Relaxed crystal structures

HfZr2Se6 (P-3m1), relaxed in r2SCAN:
{"group": "P-3m1", "cell": {"a": 3.797, "c": 19.298}, "sites": [["Hf", "1a", 0, 0, 0], ["Zr", "2c", 0, 0, 0.3335], ["Se", "2d", "1/3", "2/3", 0.08], ["Se", "2d", "1/3", "2/3", 0.4147], ["Se", "2d", "1/3", "2/3", 0.7478]]}

Pb2HfZrO6 (Cm), relaxed in r2SCAN:
{"group": "Cm", "cell": {"a": 8.391, "b": 8.253, "c": 4.191, "beta": 91.13}, "sites": [["Pb", "4b", 0, 0.2461, 0], ["Hf", "2a", 0.2805, 0, 0.441], ["Zr", "2a", 0.7772, 0, 0.4423], ["O", "2a", 0.0408, 0, 0.3896], ["O", "2a", 0.3024, 0, 0.9201], ["O", "2a", 0.5382, 0, 0.3923], ["O", "2a", 0.8068, 0, 0.9218], ["O", "4b", 0.3031, 0.2494, 0.3938]]}

Pb2HfZrO6 (R3), relaxed in r2SCAN:
{"group": "R3", "cell": {"a": 5.862, "c": 14.522}, "sites": [["Pb", "3a", 0, 0, 0.283], ["Pb", "3a", 0, 0, 0.7823], ["Hf", "3a", 0, 0, 0.0091], ["Zr", "3a", 0, 0, 0.5098], ["O", "9b", 0.138, 0.3476, 0.0769], ["O", "9b", 0.6499, 0.8603, 0.5777]]}

HfZrSeS5 (Pm), relaxed in r2SCAN:
{"group": "Pm", "cell": {"a": 5.166, "b": 3.65, "c": 9.479, "beta": 98.07}, "sites": [["Hf", "1a", 0, 0, 0], ["Zr", "1b", 0.425, 0.5, 0.7053], ["Se", "1a", 0.1707, 0, 0.5152], ["S", "1a", 0.4744, 0, 0.9044], ["S", "1a", 0.6041, 0, 0.549], ["S", "1b", 0.2437, 0.5, 0.1646], ["S", "1b", 0.8419, 0.5, 0.1653], ["S", "1b", 0.9508, 0.5, 0.8045]]}
